Relaxed crystal structures

Sr2ScInO4F2 (P21/c), relaxed in r2SCAN:
{"group": "P2_1/c", "cell": {"a": 5.757, "b": 5.802, "c": 10.221, "beta": 124.84}, "sites": [["Sr", "4e", 0.28, 0.0247, 0.7476], ["In", "2a", 0, 0, 0], ["Sc", "2d", 0.5, 0, 0.5], ["F", "4e", 0.1547, 0.0226, 0.2583], ["O", "4e", 0.286, 0.7286, 0.0519], ["O", "4e", 0.327, 0.2354, 0.055]]}

Sr2La3In2TaO12 (P-1), relaxed in r2SCAN:
{"group": "P-1", "cell": {"a": 5.755, "b": 6.069, "c": 8.393, "alpha": 88.92, "beta": 89.8, "gamma": 90.29}, "sites": [["La", "1a", 0, 0, 0], ["Ta", "1e", 0.5, 0.5, 0], ["In", "1b", 0, 0, 0.5], ["In", "1h", 0.5, 0.5, 0.5], ["Sr", "2i", 0.5113, 0.0504, 0.7284], ["La", "2i", 0.98, 0.5558, 0.7339], ["O", "2i", 0.9017, 0.057, 0.2623], ["O", "2i", 0.613, 0.5384, 0.2278], ["O", "2i", 0.2163, 0.6699, 0.0571], ["O", "2i", 0.327, 0.2298, 0.0688], ["O", "2i", 0.2986, 0.2139, 0.4522], ["O", "2i", 0.1962, 0.6911, 0.4463]]}

Sr2La3In2TaO12 (P21/c), relaxed in r2SCAN:
{"group": "P2_1/n", "cell": {"a": 6.066, "b": 5.755, "c": 16.727, "beta": 88.66}, "sites": [["La", "2a", 0, 0, 0], ["Ta", "2d", 0.5, 0.5, 0], ["In", "4e", -0.003, 0.0057, 0.2527], ["Sr", "4e", 0.9523, 0.4926, 0.1349], ["La", "4e", 0.4388, 0.022, 0.1343], ["O", "4e", 0.0538, 0.9062, 0.1311], ["O", "4e", 0.5385, 0.6124, 0.1152], ["O", "4e", 0.6666, 0.2148, 0.0278], ["O", "4e", 0.2289, 0.3298, 0.0339], ["O", "4e", 0.2039, 0.3013, 0.2267], ["O", "4e", 0.6964, 0.1962, 0.223]]}

Sr4La5In5Ta2O24 (P-1), relaxed in r2SCAN:
{"group": "P-1", "cell": {"a": 8.275, "b": 8.324, "c": 8.265, "alpha": 89.64, "beta": 89.59, "gamma": 87.57}, "sites": [["La", "1a", 0, 0, 0], ["In", "1e", 0.5, 0.5, 0], ["Ta", "1d", 0.5, 0, 0], ["Ta", "1c", 0, 0.5, 0], ["In", "1b", 0, 0, 0.5], ["In", "1h", 0.5, 0.5, 0.5], ["In", "1f", 0.5, 0, 0.5], ["In", "1g", 0, 0.5, 0.5], ["Sr", "2i", 0.2839, 0.7604, 0.7371], ["Sr", "2i", 0.7749, 0.2746, 0.7354], ["La", "2i", 0.7655, 0.7819, 0.7335], ["La", "2i", 0.2734, 0.2892, 0.7422], ["O", "2i", 0.9765, 0.0879, 0.2622], ["O", "2i", 0.4793, 0.5574, 0.2447], ["O", "2i", 0.5756, 0.9678, 0.2301], ["O", "2i", 0.0598, 0.4598, 0.2323], ["O", "2i", 0.9454, 0.7267, 0.0571], ["O", "2i", 0.4525, 0.2357, 0.0474], ["O", "2i", 0.2773, 0.9603, 0.0716], ["O", "2i", 0.7669, 0.4557, 0.0485], ["O", "2i", 0.2561, 0.9607, 0.4442], ["O", "2i", 0.7525, 0.4567, 0.4575], ["O", "2i", 0.4454, 0.2504, 0.4583], ["O", "2i", 0.9409, 0.747, 0.4405]]}

Sr4La5In5Ta2O24 (P1), relaxed in r2SCAN:
{"group": "P1", "cell": {"a": 8.263, "b": 8.317, "c": 8.264, "alpha": 89.63, "beta": 89.62, "gamma": 87.71}, "sites": [["Sr", "1a", 0, 0, 0], ["In", "1a", 0.4987, 0.5017, -0.0032], ["Ta", "1a", 0.4985, 0.0038, -0.0035], ["Ta", "1a", -0.0004, 0.5023, -0.0028], ["In", "1a", 0.0001, 0.0004, 0.4954], ["In", "1a", 0.4991, 0.5029, 0.4961], ["In", "1a", 0.5, 0.0029, 0.4972], ["In", "1a", 0.0002, 0.5049, 0.4942], ["Sr", "1a", 0.2778, 0.7681, 0.7341], ["Sr", "1a", 0.7207, 0.2402, 0.2562], ["La", "1a", 0.7816, 0.274, 0.7359], ["Sr", "1a", 0.2239, 0.7314, 0.2581], ["La", "1a", 0.769, 0.7865, 0.7377], ["La", "1a", 0.2329, 0.2149, 0.259], ["La", "1a", 0.2699, 0.2893, 0.7402], ["La", "1a", 0.7244, 0.7165, 0.2507], ["O", "1a", 0.9796, 0.0957, 0.2651], ["O", "1a", 0.0182, 0.9134, 0.73], ["O", "1a", 0.4787, 0.562, 0.2413], ["O", "1a", 0.5308, 0.4377, 0.7522], ["O", "1a", 0.5791, 0.9735, 0.2271], ["O", "1a", 0.4233, 0.0341, 0.7663], ["O", "1a", 0.0592, 0.462, 0.2273], ["O", "1a", 0.935, 0.5412, 0.7611], ["O", "1a", 0.9376, 0.7254, 0.0473], ["O", "1a", 0.0438, 0.2771, 0.9302], ["O", "1a", 0.4471, 0.2401, 0.0416], ["O", "1a", 0.5497, 0.7676, 0.9522], ["O", "1a", 0.2806, 0.9628, 0.0709], ["O", "1a", 0.7196, 0.0532, 0.9223], ["O", "1a", 0.7643, 0.4524, 0.0399], ["O", "1a", 0.2328, 0.5443, 0.9445], ["O", "1a", 0.2572, 0.9607, 0.443], ["O", "1a", 0.742, 0.0545, 0.5563], ["O", "1a", 0.7521, 0.451, 0.4603], ["O", "1a", 0.2474, 0.5458, 0.5431], ["O", "1a", 0.4396, 0.2532, 0.4568], ["O", "1a", 0.559, 0.7528, 0.5389], ["O", "1a", 0.9404, 0.7494, 0.4306], ["O", "1a", 0.0471, 0.2576, 0.567]]}

Sr4La5In5Ta2O24 (P-1), relaxed in r2SCAN:
{"group": "P-1", "cell": {"a": 5.745, "b": 10.264, "c": 10.17, "alpha": 71.81, "beta": 89.82, "gamma": 90.11}, "sites": [["La", "1a", 0, 0, 0], ["In", "1g", 0, 0.5, 0.5], ["Ta", "2i", 0.4994, 0.2539, 0.7457], ["In", "2i", -0.0038, 0.2549, 0.2494], ["In", "1e", 0.5, 0.5, 0], ["In", "1f", 0.5, 0, 0.5], ["Sr", "2i", 0.5074, 0.3956, 0.3498], ["Sr", "2i", 0.5147, 0.8861, 0.8391], ["La", "2i", 0.9858, 0.6404, 0.0982], ["La", "2i", 0.9814, 0.1523, 0.5856], ["O", "2i", 0.8958, 0.1622, 0.1001], ["O", "2i", 0.9148, 0.6418, 0.6028], ["O", "2i", 0.603, 0.3835, 0.8475], ["O", "2i", 0.605, 0.8783, 0.3535], ["O", "2i", 0.2211, 0.864, 0.1951], ["O", "2i", 0.216, 0.3698, 0.6766], ["O", "2i", 0.3202, 0.1542, 0.913], ["O", "2i", 0.3062, 0.6356, 0.4156], ["O", "2i", 0.2929, 0.3346, 0.1205], ["O", "2i", 0.2986, 0.8292, 0.6178], ["O", "2i", 0.1981, 0.5675, 0.877], ["O", "2i", 0.1917, 0.0736, 0.3795]]}
